Relaxed structures: amorphous Ga28Ge28Se44

A learned potential made each cell by melting and quenching, and DFT then relaxed it at 0 K.

A cell of the glass, with its volume free (Ga28Ge28Se44), relaxed in r2SCAN+rVV10:
100
Lattice="13.6956 0 0 0 13.6956 0 0 0 13.6956" pbc="T T T"
Ga 8.846 4.37 -0.001
Se 4.161 10.319 0.021
Ga 9.986 11.21 0.197
Ge 7.008 13.543 0.304
Se 13.371 13.621 0.431
Ga 6.5 11.08 0.623
Se 7.859 6.441 0.739
Ge 2.07 4.236 0.821
Se 3.428 6.309 0.788
Ga 13.092 11.289 1.082
Ge 2.935 12.328 1.137
Se 11.281 7.658 1.193
Ge 3.037 2.107 1.54
Se 8.983 2.684 1.786
Se 0.918 9.652 1.822
Ge 11.643 5.486 2.024
Ga 1.044 0.819 2.297
Ge 7.071 1.206 2.435
Se 11.001 11.266 2.414
Ga 0.303 4.731 2.484
Ge 6.618 10.185 2.945
Se 4.487 12.737 3.078
Ga 4.677 1.561 3.202
Se 13.132 2.513 3.188
Ga 7.865 6.377 3.22
Ge 3.829 6.746 3.164
Ge 9.529 4.572 3.282
Ge 11.047 8.858 3.317
Se 5.639 5.028 3.551
Ge 8.53 8.726 3.725
Se 8.59 13.53 3.787
Ga 4.743 9.038 4.023
Ga 0.821 10.517 3.998
Se 1.625 6.02 4.159
Se 0.777 12.982 4.2
Ge 7.057 11.754 4.775
Ga 3.064 13.101 5.127
Se 3.469 1.812 5.307
Se 2.679 9.634 5.274
Ge 9.502 3.533 5.496
Ga 12.928 2.535 5.581
Se 12.846 9.759 5.574
Se 11.683 0.478 5.901
Ga 9.316 1.11 5.861
Se 11.682 4.646 5.875
Ga 5.847 5.56 5.897
Ge 8.33 9.992 5.896
Se 5.214 7.857 6.172
Ga 1.847 5.043 6.48
Ge 5.93 12.963 6.597
Ge 5.408 1.747 6.94
Se 7.951 4.925 6.88
Ge 2.76 11.447 6.995
Se 4.09 4.516 7.15
Ge 0.097 11.074 7.346
Se 0.772 2.911 7.382
Ge 8.214 13.31 7.432
Ge 9.709 11.347 7.483
Se 10.376 7.603 7.619
Ge 6.75 9.05 7.662
Ga 11.877 12.562 7.75
Se 0.445 6.659 7.82
Ge 5.111 11.014 7.863
Ga 12.787 4.634 8.115
Ge 8.135 7.003 8.277
Se 3.981 1.132 8.861
Se 13.135 9.617 9.395
Se 8.057 0.692 9.603
Ge 5.078 4.797 9.591
Ge 5.213 7.447 9.551
Ga 10.823 8.79 9.592
Se 11.221 4.144 9.769
Se 9.09 10.603 9.775
Se 3.023 8.687 9.896
Ga 1.54 6.733 10.03
Se 2.665 4.599 10.149
Se 11.793 13.472 10.084
Ga 5.633 0.229 10.28
Se 5.48 11.43 10.282
Ga 8.188 6.499 10.735
Se 1.609 12.284 10.796
Ga 9.515 12.828 10.788
Ga 13.008 11.512 10.898
Se 0.098 2.298 11.42
Se 8.149 4.045 11.416
Ga 3.431 10.675 11.406
Ga 11.717 5.638 11.539
Se 10.25 7.566 11.666
Se 6.17 7.565 11.814
Ge 5.702 3.684 11.89
Se 0.224 6.446 12.071
Ga 1.363 4.146 12.199
Ga 1.453 0.592 12.345
Ge 5.706 1.257 12.448
Se 12.058 10.353 12.759
Se 9.441 13.515 13.164
Se 8.24 9.811 13.267
Ge 3.598 0.625 13.431
Ga 5.684 5.65 13.417
Se 11.297 4.245 13.565

A cell of the glass, with its volume free (Ga28Ge28Se44), relaxed in r2SCAN+rVV10:
100
Lattice="13.6817 0 0 0 13.6817 0 0 0 13.6817" pbc="T T T"
Ge 7.615 10.166 0.17
Ga 11.791 10.491 0.238
Ge 12.757 1.793 0.312
Se 4.639 6.176 0.515
Se 3.569 9.903 0.943
Ge 9.603 11.41 0.927
Ga 6.974 6.361 1.145
Ga 3.78 0.7 1.272
Ga 0.853 3.272 1.284
Se 6.027 13.637 1.262
Ge 8.858 1.785 1.399
Se 11 3.126 1.357
Se 3.373 3.139 1.453
Se 12.987 13.444 1.577
Se 1.075 6.829 2.062
Se 7.071 8.6 2.143
Ga 1.627 9.091 2.287
Se 13.229 10.388 2.293
Se 7.398 4.509 2.52
Se 11.087 7.14 3.136
Ga 8.615 11.811 3.121
Ga 4.318 11.038 3.237
Se 2.915 13.353 3.266
Ge 0.634 0.599 3.376
Se 9.21 0.474 3.607
Ge 0.218 3.081 3.714
Ga 8.985 8.05 3.73
Ga 11.867 9.224 3.985
Se 4.161 6.159 4.14
Ge 11.42 3.429 4.265
Se 2.448 9.945 4.427
Ge 6.499 11.364 4.405
Ga 6.526 5.471 4.483
Se 9.675 10.181 4.68
Ga 11.184 1.022 4.966
Se 13.156 12.999 5.032
Se 6.025 13.541 5.4
Se 1.212 6.523 5.528
Ga 3.209 7.951 5.521
Se 7.955 6.924 5.62
Ge 1.579 3.267 5.825
Se 5.716 3.515 5.835
Se 12.857 9.934 6.049
Ge 3.524 4.768 6.057
Ge 7.096 9.613 6.404
Se 2.788 1.205 6.497
Se 10.098 13.039 6.717
Ga 11.326 4.271 6.796
Ga 13.394 7.839 6.777
Ga 7.693 13.291 7.031
Ga 0.798 13.452 7.053
Se 4.697 8.829 7.258
Ge 13.555 3.532 7.639
Se 11.457 6.672 7.735
Se 2.362 11.748 7.654
Ga 6.341 3.754 8.12
Se 6.948 11.427 8.344
Ge 3.26 5.602 8.417
Ge 13.392 1.282 8.61
Se 7.77 1.837 8.618
Se 1.252 8.322 8.689
Ga 3.106 1.495 8.923
Ge 10.108 2.969 8.945
Se 7.249 5.82 9.041
Ge 10.684 12.475 9.036
Ga 5.057 7.176 9.068
Ge 1.021 4.947 9.35
Ge 1.109 10.71 9.322
Se 4.304 3.587 9.403
Ge 13.06 6.911 9.651
Se 4.781 13.622 9.737
Ge 11.302 0.983 9.833
Ge 12.487 11.067 10.008
Ga 8.716 11.429 10
Se 9.256 8.987 10.159
Se 1.265 1.484 10.39
Ga 6.69 1.062 10.818
Ga 11.733 8.817 10.755
Se 5.483 8.702 11.023
Se 9.859 3.736 11.216
Ga 7.743 4.786 11.266
Se 2.405 10.639 11.375
Ge 1.984 4.847 11.684
Ga 3.989 12.454 11.776
Ge 7.915 12.893 11.827
Se 2 7.372 11.851
Ga 7.757 8.564 12.018
Ge 11.568 0.489 12.226
Ge 12.772 12.056 12.22
Se 6.288 3.103 12.336
Se 2.562 0.385 12.933
Se 8.452 6.417 12.923
Ga 4.077 4.089 12.98
Se 13.652 4.679 13.037
Ga 4.04 8.126 12.954
Se 11.777 8.125 13.119
Ge 6.028 12.006 13.169
Ge 9.522 13.624 13.483
Ga 0.24 7.059 13.584
Ge 1.165 11.996 13.571

A cell of the glass, with its volume free (Ga28Ge28Se44), relaxed in r2SCAN+rVV10:
100
Lattice="13.6075 0 0 0 13.6075 0 0 0 13.6075" pbc="T T T"
Ge 5.46 6.499 0.01
Se 11.132 12.833 0.053
Ge 6.288 1.829 0.172
Se 3.389 5.352 0.315
Ge 13.552 2.32 0.441
Ge 9.977 2.697 0.486
Ga 7.206 13.211 0.652
Se 0.622 10.867 0.82
Ge 7.825 3.636 0.887
Ga 11.851 10.725 1.003
Se 11.795 4.112 1.094
Ga 3.54 0.035 1.423
Se 9.638 6.925 1.41
Se 5.239 11.832 1.382
Se 13.544 6.88 1.809
Se 3.439 8.708 1.763
Ge 8.761 9.063 1.846
Ga 10.388 0.76 1.888
Se 4.809 2.004 2.158
Ga 1.128 8.948 2.245
Se 1.282 3.192 2.491
Ge 6.158 6.52 2.453
Se 8.277 13.474 2.869
Se 10.582 10.408 3.044
Ge 7.626 4.662 3.14
Ga 1.655 5.556 3.057
Se 12.246 0.759 3.32
Se 2.189 12.91 3.353
Ge 12.528 3.213 3.51
Ge 6.958 8.679 3.549
Ge 4.053 5.928 3.747
Ge 9.663 6.01 3.668
Ga 6.513 1.308 3.905
Ga 12.113 6.655 3.908
Ga 4.537 9.374 3.885
Ga 4.263 11.719 3.861
Se 0.596 9.77 4.485
Ge 2.828 1.425 4.645
Ge 11.76 8.998 4.732
Ge 6.723 3.455 5.11
Se 8.579 7.694 5.105
Ga 7.613 10.928 5.202
Se 4.401 4.148 5.346
Se 0.417 5.821 5.279
Se 5.763 12.965 5.312
Se 3.89 7.698 5.574
Se 9.745 12.209 5.813
Se 0.719 2.016 5.913
Ga 1.486 7.934 5.854
Ga 3.709 0.173 6.643
Se 10.797 1.974 6.588
Ga 11.157 10.472 6.692
Se 13.185 11.968 6.808
Se 11.019 5.544 7.044
Ga 12.773 0.722 7.404
Ga 9.505 0.161 7.634
Ga 7.395 3.493 7.558
Se 6.896 10.153 7.606
Se 3.224 11.47 7.611
Se 7.243 0.903 7.966
Ga 1.761 2.446 8.058
Ge 9.825 3.71 8.108
Se 0.838 8.457 8.192
Ga 0.981 10.905 8.533
Se 1.254 4.716 8.623
Ga 10.036 6.974 8.635
Se 3.919 1.689 8.724
Se 7.69 6.351 8.787
Se 10.648 9.358 8.824
Ge 5.267 3.785 9.033
Ga 5.102 10.875 9.068
Se 0.273 1.16 9.507
Ga 8.376 10.188 9.526
Se 10.797 13.225 9.522
Se 4.719 8.582 9.827
Ge 3.291 5.272 9.862
Ga 2.524 7.669 9.938
Ga 13.286 3.513 10.212
Ga 10.895 3.832 10.324
Ge 7.161 0.701 10.457
Ge 8.776 12.426 10.486
Se 0.124 11.557 10.673
Se 10.659 6.21 10.98
Se 5.6 12.31 10.957
Ge 8.23 6.425 11.146
Ge 7.656 8.783 11.434
Ge 5.72 2.973 11.493
Ge 2.927 12.188 11.545
Se 10.084 2.1 11.81
Ge 3.302 3.926 11.998
Se 1.537 7.857 12.111
Ga 0.171 9.749 12.164
Se 0.835 3.959 12.3
Ga 5.372 8.693 12.33
Ge 6.979 4.856 12.553
Ge 8.951 12.148 12.883
Se 2.571 0.544 12.956
Se 11.447 9.014 12.989
Ge 9.073 9.762 13.103
Ga 3.869 10.387 13.218

A cell of the glass, with its volume free (Ga28Ge28Se44), relaxed in r2SCAN+rVV10:
100
Lattice="13.6887 0 0 0 13.6887 0 0 0 13.6887" pbc="T T T"
Se 7.612 4.07 0.057
Ge 3.652 5.351 0.12
Ga 11.422 10.94 0.064
Se 6.49 0.553 0.618
Se 11.961 8.634 0.622
Ge 7.479 12.073 0.735
Ge 2.563 1.527 0.823
Ga 4.174 13.357 0.795
Ge 5.858 8.749 1.024
Se 4.411 3.27 1.135
Ga 8.915 1.906 1.247
Ga 11.722 3.554 1.195
Se 13.684 5.072 1.241
Se 8.194 7.909 1.347
Se 2.065 8.197 1.311
Se 9.891 12.387 1.495
Ge 4.225 7.096 1.806
Ga 8.232 5.456 1.863
Se 12.541 1.464 2.208
Ga 6.082 10.8 2.367
Ge 1.198 2.268 2.819
Se 10.429 4.973 2.777
Se 3.871 11.839 2.822
Ga 2.086 10.108 2.916
Ga 12.28 9.092 3.045
Se 13.588 11.076 3.019
Ga 4.86 3.75 3.558
Se 6.79 5.226 3.77
Ga 9.485 11.664 3.761
Se 8.817 1.675 3.985
Ga 0.74 4.668 4.111
Se 12.953 7.129 4.126
Se 10.003 9.323 4.079
Ge 4.742 7.282 4.292
Se 1.042 0.3 4.423
Se 4.674 1.504 4.356
Se 7.152 11.768 4.402
Ga 12.363 1.091 4.61
Ga 6.822 0.638 4.738
Se 3.403 5.261 4.753
Ge 9.32 3.912 4.932
Se 2.723 9.016 5.02
Se 11.105 12.753 5.266
Se 11.801 3.136 5.791
Ga 0.559 8.196 5.793
Ga 10.589 9.401 6.435
Ga 1.874 1.014 6.574
Se 1.796 3.311 6.692
Se 12.926 10.101 6.716
Se 7.274 0.264 7.121
Ga 9.558 13.158 7.068
Ge 1.75 11.579 7.199
Se 10.595 7.121 7.254
Se 0.422 6.391 7.411
Se 3.735 13.353 7.358
Ge 5.483 6.955 7.53
Se 0.089 13.423 7.634
Ge 6.816 11.441 7.746
Se 9.361 10.873 7.947
Se 5.237 4.423 8.05
Ga 11.275 2.884 8.182
Se 9.053 4.16 8.346
Ge 2.894 4.007 8.7
Se 10.574 0.645 8.91
Ga 12.531 7.629 8.867
Se 3.654 8.02 8.937
Ga 9.088 6.628 9.085
Ga 2.014 6.243 9.254
Se 7.058 7.754 9.258
Ge 12.587 10.141 9.267
Se 13.339 3.065 9.373
Ge 3.177 0.286 9.682
Se 1.408 10.546 9.691
Ga 0.866 13.114 9.965
Ga 7.246 12.429 10.063
Ge 7.988 3.266 10.345
Ge 8.579 0.877 10.414
Ga 5.571 3.814 10.418
Se 4.71 12.329 10.506
Ge 3.471 2.517 10.588
Se 12.252 5.977 10.766
Ge 12.339 13.092 11.053
Ge 13.12 1.802 11.416
Ge 9.971 6.571 11.392
Ga 4.188 7.994 11.36
Ge 0.898 6.527 11.476
Se 9.877 10.278 11.911
Se 5.228 5.82 11.979
Ge 9.341 4.313 12.061
Ge 7.594 11.198 12.134
Ga 1.625 10.837 12.246
Ga 1.681 2.368 12.345
Se 9.752 0.775 12.518
Ge 1.943 8.458 12.514
Ge 5.605 9.697 12.466
Ge 11.165 2.798 12.6
Ge 3.977 11.635 12.739
Ge 1.383 4.693 13.005
Ga 9.786 8.169 13.198
Se 13.463 12.196 13.201

A cell of the glass, with its volume free (Ga28Ge28Se44), relaxed in r2SCAN+rVV10:
100
Lattice="13.6636 0 0 0 13.6636 0 0 0 13.6636" pbc="T T T"
Ga 7.979 10.603 0.055
Ge 6.271 3.913 0.519
Se 10.307 10.77 0.499
Se 3.527 8.178 0.613
Se 13.397 6.201 0.964
Ge 8.302 2.742 1.286
Ga 4.53 11.757 1.284
Ga 0.713 10.851 1.648
Se 6.96 12.166 1.587
Se 4.264 0.483 1.694
Se 0.492 13.341 1.754
Ga 1.831 6.747 1.864
Ga 5.625 7.794 1.891
Ga 11.466 2.896 2.029
Se 9.869 4.683 2.038
Ge 5.577 5.345 2.321
Se 10.522 0.618 2.448
Ge 2.952 10.308 2.547
Se 3.188 4.856 2.66
Se 12.648 9.601 3.028
Ge 10.244 10.429 2.998
Se 8.983 8.039 3.066
Ge 2.36 0.778 3.211
Se 7.209 2.015 3.443
Ga 12.686 0.389 3.537
Se 13.361 2.775 3.555
Ge 2.107 8.24 3.768
Ge 6.741 8.849 3.794
Ga 6.914 11.28 3.913
Ga 9.692 5.945 4.142
Ga 6.318 4.14 4.36
Se 2.542 12.147 4.365
Ga 9.244 1.165 4.488
Ge 3.437 6.451 4.722
Se 12.022 6.04 4.845
Ge 4.743 11.601 5.174
Se 8.658 12.483 5.229
Ga 13.082 10.395 5.325
Se 12.386 12.731 5.541
Ge 5.487 7.627 5.557
Ga 12.289 3.627 5.656
Se 8.167 4.963 5.732
Se 4.407 3.402 5.842
Ge 1.517 9.293 5.941
Se 5.44 0.106 6.105
Se 10.451 2.205 6.248
Ge 4.003 9.518 6.416
Se 1.56 1.411 6.53
Ge 2.886 5.157 6.924
Se 11.399 9.567 6.93
Ga 12.111 7.228 7.004
Ge 0.695 3.71 7.1
Ge 7.162 6.753 7.183
Ga 7.257 12.604 7.277
Ga 3.901 1.49 7.404
Ga 0.136 13.299 7.515
Se 0.808 7.593 7.609
Se 7.249 10.24 7.661
Se 1.291 11.262 8.126
Se 10.759 5.814 8.363
Ge 5.034 10.048 8.564
Se 8.602 0.255 8.746
Se 7.879 3.497 8.74
Ge 6.201 5.203 8.929
Ga 9.004 8.048 8.889
Ge 13.203 9.69 8.953
Se 4.44 12.182 9.243
Ge 3.81 4.508 9.387
Ge 0.188 3.412 9.54
Ga 12.747 0.152 9.601
Ge 3.939 2.041 9.737
Se 11.609 2.345 9.657
Se 4.901 8.166 10.191
Ga 7.466 1.901 10.401
Se 11.509 11.898 10.52
Ge 7.131 6.786 10.605
Ga 11.257 6.14 10.723
Ga 9.32 12.826 10.749
Ge 1.801 2.124 10.891
Se 13.639 5.437 10.9
Se 10.968 8.462 11.165
Se 7.691 11.127 11.331
Ga 5.643 12.538 11.275
Se 0.908 13.535 11.264
Ge 5.44 1.263 11.49
Se 3.509 5.31 11.793
Ga 10.702 2.814 11.873
Se 9.682 4.931 12.043
Se 9.085 1.033 12.28
Ga 5.971 5.397 12.287
Ga 4.943 9.042 12.454
Se 4.033 11.263 12.621
Ge 12.601 12.661 12.816
Ge 2.496 3.354 12.944
Se 0.082 10.361 13.009
Ga 0.335 4.428 13.199
Se 12.484 2.476 13.508
Se 7.04 8.389 13.536
Ge 11.763 8.666 13.491
Ga 4.608 2.232 13.603

A cell of the glass, with its volume free (Ga28Ge28Se44), relaxed in r2SCAN+rVV10:
100
Lattice="13.6327 0 0 0 13.6327 0 0 0 13.6327" pbc="T T T"
Ge 12.602 5.273 0.633
Se 6.771 6.958 0.723
Ga 9.967 0.114 0.784
Ge 6.794 9.316 0.975
Se 10.67 9.716 1.239
Se 12.22 12.968 1.213
Se 0.99 9.737 1.347
Ga 7.022 1.073 1.631
Ge 0.469 7.166 1.695
Ge 1.583 1.617 1.852
Ge 12.747 1.665 1.861
Se 6.407 3.515 1.853
Se 10.411 5.81 1.941
Ga 4.262 12.308 1.86
Ga 8.59 10.727 2.041
Se 1.85 12.778 1.951
Se 3.014 6.787 2.242
Se 5.046 10.131 2.697
Ga 2.854 9.158 2.784
Ga 10.937 8.075 2.901
Se 9.108 0.834 2.963
Se 5.445 0.05 3.461
Ga 5.386 2.441 3.765
Ga 7.75 4.312 3.79
Ge 11.69 2.568 4.019
Ge 10.17 4.591 4.046
Se 13.062 7.506 3.974
Ga 1.763 2.35 4.109
Ga 8.538 12.215 4.055
Ga 4.056 5.942 4.228
Se 6.456 6.449 4.161
Se 12.662 11.341 4.315
Ga 1.29 12.224 4.301
Se 9.31 8.976 4.357
Se 0.073 3.984 4.558
Se 3.675 3.618 4.895
Se 2.322 10.096 4.993
Ge 10.716 12.499 5.312
Se 7.118 2.621 5.437
Ga 13.575 9.371 5.584
Se 1.972 0.466 5.654
Ge 11.409 1.139 6.022
Ge 10.469 5.707 6.346
Se 3.642 7.008 6.358
Ge 9.354 7.908 6.438
Ga 7.536 12.587 6.381
Ge 6.033 6.466 6.624
Se 6.051 10.524 6.677
Ga 0.743 4.57 6.935
Ga 13.604 0.956 7.109
Ga 6.669 4.194 7.374
Ge 12.688 6.301 7.424
Ge 7.187 8.48 7.4
Ge 9.631 1.918 7.635
Se 10.085 11.556 7.628
Ge 3.121 4.777 7.656
Ge 9.09 4.355 7.814
Ge 10.943 9.129 7.863
Ge 13.392 8.713 7.993
Se 0.042 12.347 8.176
Ge 7.572 0.587 8.322
Se 0.593 2.716 8.504
Se 2.876 9.83 8.876
Ga 4.917 11.042 8.851
Ge 6.052 2.492 9.022
Se 3.967 13.287 9.045
Ga 11.568 12.692 9.328
Se 2.702 6.373 9.588
Ga 2.05 11.935 9.559
Se 10.933 1.378 9.658
Se 12.26 5.271 9.749
Ga 7.578 8.553 9.769
Ge 3.73 2.349 10.096
Ga 8.718 4.997 10.179
Se 10.007 8.622 10.152
Se 6.629 6.423 10.381
Se 6.743 10.709 10.542
Ge 8.655 0.557 10.718
Ga 0.699 6.006 10.807
Se 7.58 2.945 10.95
Ge 10.586 6.336 11.236
Ge 3.796 4.746 11.303
Se 11.384 11.6 11.387
Se 0.009 8.237 11.491
Se 13.586 1.611 11.867
Se 1.592 11.911 12.017
Se 3.875 8.65 12.084
Ga 13.014 12.921 12.459
Se 4.253 2.08 12.596
Ga 5.179 6.479 12.582
Se 1.693 4.795 12.733
Ga 1.702 9.526 12.666
Ga 5.609 10.228 12.69
Ge 6.843 0.199 12.925
Ga 1.974 2.299 13.144
Ge 11.814 7.529 13.121
Se 9.799 2.175 13.218
Se 4.743 12.453 13.155
Ge 12.048 2.902 13.474
Se 8.563 12.059 13.496
